Relaxed point defects in AlPt8 (I4/mmm)

Each is one defect in a periodic cell, named by the atoms that it adds and removes. Nearby atoms may have rearranged, and its site needn't be the most stable one. Unless it was free, the lattice is the bulk crystal's, which may come from another functional.

One Pt vacancy (Al8Pt63), relaxed in r2SCAN:
71
Lattice="-8.3199 0 7.8164 0 8.3199 7.8164 -16.6399 16.6399 15.6327" pbc="T T T"
Pt -1.322 1.357 1.944
Pt -2.806 2.796 3.913
Al -4.198 4.122 5.889
Al -8.291 0.029 7.816
Pt -8.302 2.762 7.816
Pt -5.494 5.38 7.816
Pt -2.812 5.508 7.816
Pt -8.302 5.57 7.816
Al -8.321 8.319 7.816
Pt -6.875 4.132 9.736
Pt -4.179 6.88 9.749
Pt -9.737 4.166 9.774
Pt -6.957 6.948 9.752
Pt -9.665 6.975 9.774
Pt -9.692 9.683 9.752
Pt -6.979 9.66 9.781
Pt -4.155 9.733 9.774
Pt -11.138 5.502 11.739
Pt -8.329 5.601 11.741
Pt -11.039 8.311 11.741
Al -8.307 8.333 11.736
Pt -5.584 8.33 11.734
Pt -11.126 11.116 11.72
Pt -8.31 11.056 11.734
Pt -5.513 11.127 11.734
Pt -12.499 6.88 13.7
Pt -9.67 6.97 13.696
Pt -12.475 9.733 13.675
Pt -9.642 9.677 13.689
Al -12.48 12.48 13.663
Pt -9.737 12.486 13.675
Pt -6.875 12.452 13.714
Pt -6.912 9.728 13.751
Pt -13.907 8.337 15.633
Pt -11.049 8.326 15.633
Pt -16.622 11.053 15.633
Pt -13.828 11.132 15.633
Pt -11.141 11.137 15.633
Pt -13.823 13.819 15.633
Pt -11.122 13.837 15.633
Pt -16.634 13.911 15.633
Pt -15.232 18.048 17.514
Pt -18.08 12.461 17.565
Pt -15.227 12.485 17.59
Al -12.48 12.48 17.603
Pt -12.474 15.223 17.591
Pt -17.99 15.29 17.569
Pt -15.282 15.318 17.577
Pt -12.508 18.085 17.552
Pt -19.458 13.822 19.527
Pt -13.844 13.833 19.546
Pt -16.649 13.921 19.524
Pt -19.359 16.631 19.524
Pt -13.904 16.65 19.531
Al -16.626 16.653 19.529
Pt -16.63 19.376 19.531
Pt -13.833 19.447 19.532
Pt -20.794 15.223 21.491
Pt -17.984 15.295 21.492
Pt -15.277 15.268 21.514
Pt -18.012 18.003 21.514
Pt -15.299 17.98 21.484
Pt -20.828 18.085 21.53
Pt -18.08 20.781 21.516
Pt -15.227 20.804 21.491
Pt -22.198 16.658 23.449
Pt -19.39 16.657 23.449
Pt -19.58 19.466 23.449
Al -20.838 20.762 25.376
Pt -22.164 22.153 27.353
Pt -23.602 23.638 29.322
